Relaxed point defects in Ga2Ti5N3 (R-3m)

Each is one defect in a periodic cell, named by the atoms that it adds and removes. Nearby atoms may have rearranged, and its site needn't be the most stable one. Unless it was free, the lattice is the bulk crystal's, which may come from another functional.

Br in place of one Ga atom (BrGa17N27Ti45), relaxed in r2SCAN:
90
Lattice="-2.9984 3.4622 15.6802 -7.4959 -4.3278 15.6802 -1.4992 -0.8656 31.3603" pbc="T T T"
Ti -1.514 0.874 6.649
Ti -3.006 -1.735 6.681
N -1.496 -0.864 7.821
Ga -1.495 0.868 11.148
Ga -2.993 -1.728 11.156
Ti -4.5 -2.598 13.306
Ti -2.997 0.003 13.311
N -6.002 -3.465 14.446
N -4.503 -0.863 14.441
N -1.494 -0.863 14.442
N -2.999 1.737 14.446
Ti -2.998 -1.731 15.622
Ti -7.496 -4.328 15.702
Ti -5.997 -1.738 15.69
Ti -4.493 0.87 15.689
Ti -1.504 0.869 15.691
N -4.509 -2.603 16.922
N -2.998 0.013 16.921
Ti -4.49 -0.871 18.026
Ti -1.508 -0.871 18.027
Ti -6.024 -3.478 18.123
Ti -3 1.76 18.121
Br -7.496 -4.328 20.232
Ga -2.997 -1.73 20.203
Ga -5.94 -1.579 20.205
Ga -4.601 0.741 20.205
Ti -5.981 -3.453 22.329
Ti -2.999 1.714 22.329
Ti -7.495 -0.856 22.361
Ti -4.492 -0.868 22.387
Ti -1.504 -0.868 22.386
N -7.496 -2.6 23.5
N -4.506 -2.602 23.523
N -5.998 0.001 23.529
N -2.999 0.01 23.523
Ti -7.495 -4.327 24.645
Ti -6 -1.739 24.662
Ti -2.997 -1.73 24.685
Ti -4.492 0.872 24.662
Ga -6.001 -3.465 26.827
Ga -7.499 -0.875 26.831
Ga -4.502 -0.866 26.833
Ga -1.493 -0.862 26.835
Ga -2.994 1.733 26.828
Ti -7.496 -4.328 28.984
Ti -8.992 -1.733 28.993
Ti -5.996 -1.732 28.984
Ti -3.001 -1.733 28.987
Ti -4.494 0.865 28.991
N -7.499 -2.595 30.123
N -4.495 -2.595 30.123
N -5.998 -0.006 30.121
N -2.993 -0.004 30.127
Ti -5.997 -3.462 31.357
Ti -7.502 -0.863 31.37
Ti -4.491 -0.864 31.369
Ti -2.998 1.725 31.371
N -7.496 -4.328 32.594
N -8.993 -1.732 32.606
N -5.997 -1.732 32.593
N -3.001 -1.733 32.606
N -4.486 0.859 32.602
Ti -7.497 -2.597 33.74
Ti -4.499 -2.597 33.739
Ti -5.997 0.009 33.706
Ti -2.974 -0.016 33.801
Ga -8.89 -3.586 35.886
Ga -5.995 -3.461 35.883
Ga -7.336 -0.893 35.886
Ga -4.657 -0.893 35.885
Ti -7.488 -2.601 38.041
Ti -5.997 0.006 38.067
N -7.493 -4.326 39.208
N -8.998 -1.729 39.18
N -5.996 -1.733 39.209
N -4.489 0.86 39.203
Ti -8.999 -3.457 40.34
Ti -7.504 -0.864 40.343
Ti -4.489 -0.864 40.343
Ti -5.996 -3.462 40.358
Ga -7.506 -2.595 42.511
Ga -6 -0.004 42.513
Ti -8.995 -3.458 44.673
Ti -7.497 -0.865 44.664
N -8.995 -1.734 45.804
N -8.995 -3.46 48.287
N -7.496 -0.865 48.273
Ti -8.996 -1.732 49.42
Ga -10.549 -2.444 51.566
Ti -10.492 -2.603 56.021
